Relaxed structures: La2Ni4P3

Films of La2Ni4P3 with (100) faces were cut to different thicknesses. Each has the bulk's composition, and bare surfaces. Indices refer to the conventional cell of the ordered crystal (I-4m2). The in-plane lattice was held at the bulk's, and all atoms relaxed.

La2Ni4P3 (I-4m2), relaxed in r2SCAN:
{"group": "I-4m2", "cell": {"a": 3.981, "c": 18.54}, "sites": [["La", "4e", 0, 0, 0.1293], ["Ni", "4e", 0, 0, 0.3045], ["Ni", "4f", 0, 0.5, 0.5005], ["P", "2c", 0, 0.5, 0.25], ["P", "4e", 0, 0, 0.4299]]}

La2Ni4P3 (I-4m2), relaxed in r2SCAN+rVV10:
{"group": "I-4m2", "cell": {"a": 3.969, "c": 18.48}, "sites": [["La", "4e", 0, 0, 0.1293], ["Ni", "4e", 0, 0, 0.3044], ["Ni", "4f", 0, 0.5, 0.5005], ["P", "2c", 0, 0.5, 0.25], ["P", "4e", 0, 0, 0.4298]]}

The (100) surface of La2Ni4P3 (I-4m2), 3.9 Å film, relaxed in r2SCAN:
18
Lattice="3.9813 0 0 0 18.5405 0 0 0 14.9741" pbc="T T F"
P 1.991 17.449 6.14
Ni 0 0.172 6.266
P 1.991 1.42 6.425
La 1.991 11.167 6.381
Ni 1.991 15.313 6.478
La 1.991 6.873 6.74
Ni 0 9.16 6.868
P 0 4.446 7.009
Ni 1.991 3.527 7.14
Ni 0 12.798 7.834
P 1.991 13.716 7.965
Ni 1.991 18.43 8.106
La 0 16.143 8.234
Ni 0 6.042 8.496
P 0 10.69 8.549
La 0 1.897 8.594
Ni 1.991 9.442 8.708
P 0 8.179 8.834

The (100) surface of La2Ni4P3 (I-4m2), 3.9 Å film, relaxed in PBEsol:
18
Lattice="3.9481 0 0 0 18.3325 0 0 0 14.9741" pbc="T T F"
P 1.974 17.207 6.203
Ni 0 0.15 6.331
La 1.974 11.136 6.412
P 1.974 1.383 6.476
Ni 1.974 15.069 6.519
La 1.974 6.802 6.717
Ni 0 9.067 6.814
P 0 4.416 6.877
Ni 1.974 3.516 7.089
Ni 0 12.683 7.885
P 1.974 13.583 8.097
Ni 1.974 18.233 8.16
La 0 15.968 8.257
Ni 0 5.903 8.455
P 0 10.549 8.498
La 0 1.97 8.562
Ni 1.974 9.316 8.644
P 0 8.041 8.771

The (100) surface of La2Ni4P3 (I-4m2), 3.9 Å film, relaxed in r2SCAN+rVV10:
18
Lattice="3.9686 0 0 0 18.4794 0 0 0 14.9741" pbc="T T F"
P 1.984 17.389 6.131
Ni 0 0.172 6.264
P 1.984 1.42 6.414
La 1.984 11.126 6.381
Ni 1.984 15.255 6.476
La 1.984 6.856 6.737
Ni 0 9.13 6.875
P 0 4.434 6.998
Ni 1.984 3.517 7.143
Ni 0 12.756 7.831
P 1.984 13.674 7.976
Ni 1.984 18.369 8.099
La 0 16.096 8.237
Ni 0 6.016 8.498
La 0 1.886 8.593
P 0 10.659 8.56
Ni 1.984 9.411 8.71
P 0 8.149 8.843

The (100) surface of La2Ni4P3 (I-4m2), 5.9 Å film, relaxed in r2SCAN:
27
Lattice="3.9813 0 0 0 18.5405 0 0 0 16.9481" pbc="T T F"
Ni 1.991 3.598 6.394
P 0 4.599 6.442
La 1.991 6.855 6.375
Ni 0 0.074 6.483
P 1.991 1.308 6.523
La 1.991 11.4 6.452
P 1.991 17.395 6.524
Ni 0 9.259 6.809
Ni 1.991 15.162 6.778
Ni 1.991 0.067 8.474
La 0 2.434 8.474
Ni 0 5.595 8.474
P 0 7.78 8.474
Ni 1.991 9.199 8.474
P 0 10.655 8.474
Ni 0 12.839 8.474
P 1.991 13.779 8.474
La 0 16.201 8.474
Ni 0 9.259 10.139
Ni 1.991 15.162 10.17
P 1.991 1.308 10.426
P 1.991 17.395 10.424
Ni 0 0.074 10.465
P 0 4.599 10.506
La 1.991 11.4 10.496
Ni 1.991 3.598 10.554
La 1.991 6.855 10.573

The (100) surface of La2Ni4P3 (I-4m2), 5.9 Å film, relaxed in PBEsol:
27
Lattice="3.9481 0 0 0 18.3325 0 0 0 16.9481" pbc="T T F"
P 0 4.554 6.439
La 1.974 6.776 6.407
Ni 0 0.072 6.538
P 1.974 1.313 6.538
Ni 1.974 3.574 6.458
La 1.974 11.301 6.49
P 1.974 17.189 6.531
Ni 0 9.143 6.791
Ni 1.974 14.975 6.775
Ni 1.974 0.059 8.474
La 0 2.411 8.474
Ni 0 5.512 8.474
P 0 7.69 8.474
Ni 1.974 9.093 8.474
P 0 10.519 8.474
Ni 0 12.698 8.474
P 1.974 13.62 8.474
La 0 16.01 8.474
Ni 0 9.143 10.157
Ni 1.974 14.975 10.173
Ni 0 0.072 10.411
P 1.974 1.313 10.411
P 1.974 17.189 10.417
Ni 1.974 3.574 10.491
P 0 4.554 10.509
La 1.974 6.776 10.541
La 1.974 11.301 10.459

The (100) surface of La2Ni4P3 (I-4m2), 5.9 Å film, relaxed in r2SCAN+rVV10:
27
Lattice="3.9686 0 0 0 18.4794 0 0 0 16.9481" pbc="T T F"
Ni 1.984 3.589 6.405
P 0 4.59 6.444
La 1.984 6.847 6.373
La 1.984 11.369 6.45
Ni 0 0.071 6.495
P 1.984 1.305 6.526
P 1.984 17.328 6.523
Ni 0 9.228 6.799
Ni 1.984 15.099 6.774
Ni 1.984 0.061 8.474
La 0 2.428 8.474
Ni 0 5.579 8.474
P 0 7.761 8.474
Ni 1.984 9.174 8.474
P 0 10.615 8.474
Ni 0 12.795 8.474
P 1.984 13.728 8.474
La 0 16.14 8.474
Ni 0 9.228 10.149
Ni 1.984 15.099 10.174
P 1.984 1.305 10.422
P 1.984 17.328 10.425
Ni 0 0.071 10.453
Ni 1.984 3.589 10.543
P 0 4.59 10.504
La 1.984 11.369 10.498
La 1.984 6.847 10.575

The (100) surface of La2Ni4P3 (I-4m2), 7.9 Å film, relaxed in r2SCAN:
36
Lattice="3.9813 0 0 0 18.5405 0 0 0 18.9222" pbc="T T F"
Ni 1.991 3.649 6.407
La 1.991 11.213 6.399
Ni 0 0.129 6.473
P 1.991 1.352 6.523
P 0 4.669 6.539
La 1.991 6.948 6.458
P 1.991 17.46 6.465
Ni 1.991 15.231 6.559
Ni 0 9.188 6.828
Ni 0 12.802 8.204
P 1.991 13.8 8.237
La 0 16.109 8.279
La 0 2.47 8.447
Ni 1.991 0.048 8.467
P 0 10.587 8.54
Ni 0 5.602 8.609
P 0 7.855 8.617
Ni 1.991 9.212 8.598
Ni 1.991 14.872 10.314
P 1.991 17.125 10.305
Ni 0 18.482 10.324
P 1.991 1.316 10.382
Ni 0 9.318 10.456
La 1.991 11.741 10.475
La 1.991 6.839 10.643
Ni 1.991 3.532 10.718
P 0 4.53 10.685
Ni 1.991 18.459 12.094
Ni 0 5.961 12.363
Ni 1.991 9.399 12.45
P 0 10.622 12.399
P 1.991 13.939 12.383
La 0 1.943 12.523
P 0 8.189 12.458
Ni 0 12.919 12.516
La 0 16.218 12.464

The (100) surface of La2Ni4P3 (I-4m2), 7.9 Å film, relaxed in PBEsol:
36
Lattice="3.9481 0 0 0 18.3325 0 0 0 18.9222" pbc="T T F"
Ni 0 0.118 6.531
P 1.974 1.352 6.539
Ni 1.974 3.611 6.473
P 0 4.615 6.532
La 1.974 6.844 6.509
La 1.974 11.149 6.458
P 1.974 17.244 6.483
Ni 1.974 15.034 6.577
Ni 0 9.095 6.825
Ni 0 12.671 8.216
P 1.974 13.656 8.277
La 0 15.934 8.302
Ni 1.974 0.042 8.471
La 0 2.436 8.459
P 0 10.466 8.547
Ni 0 5.522 8.601
P 0 7.764 8.613
Ni 1.974 9.108 8.612
Ni 1.974 14.688 10.321
P 1.974 16.93 10.309
Ni 0 18.275 10.31
P 1.974 1.299 10.375
Ni 0 9.209 10.451
La 1.974 11.602 10.463
P 0 4.49 10.645
La 1.974 6.768 10.62
Ni 1.974 3.505 10.706
Ni 1.974 18.261 12.097
Ni 0 5.867 12.345
P 0 8.077 12.44
Ni 1.974 9.284 12.391
P 0 10.518 12.383
Ni 0 12.777 12.449
P 1.974 13.782 12.39
La 0 16.01 12.414
La 0 1.982 12.464

The (100) surface of La2Ni4P3 (I-4m2), 7.9 Å film, relaxed in r2SCAN+rVV10:
36
Lattice="3.9686 0 0 0 18.4794 0 0 0 18.9222" pbc="T T F"
Ni 1.984 3.637 6.408
La 1.984 11.193 6.408
Ni 0 0.122 6.483
P 1.984 1.347 6.521
P 0 4.657 6.536
La 1.984 6.933 6.46
P 1.984 17.39 6.465
Ni 1.984 15.164 6.564
Ni 0 9.164 6.831
Ni 0 12.764 8.217
P 1.984 13.755 8.253
La 0 16.055 8.287
La 0 2.461 8.444
Ni 1.984 0.045 8.463
P 0 10.553 8.546
Ni 0 5.582 8.603
P 0 7.831 8.618
Ni 1.984 9.184 8.605
Ni 1.984 14.821 10.319
P 1.984 17.071 10.305
Ni 0 18.424 10.317
P 1.984 1.313 10.376
Ni 0 9.285 10.459
La 1.984 11.7 10.478
La 1.984 6.816 10.635
Ni 1.984 3.524 10.705
P 0 4.516 10.669
Ni 1.984 18.404 12.091
Ni 0 5.924 12.358
Ni 1.984 9.361 12.44
P 0 10.586 12.401
P 1.984 13.896 12.386
La 0 1.953 12.514
P 0 8.15 12.457
Ni 0 12.877 12.514
La 0 16.173 12.463
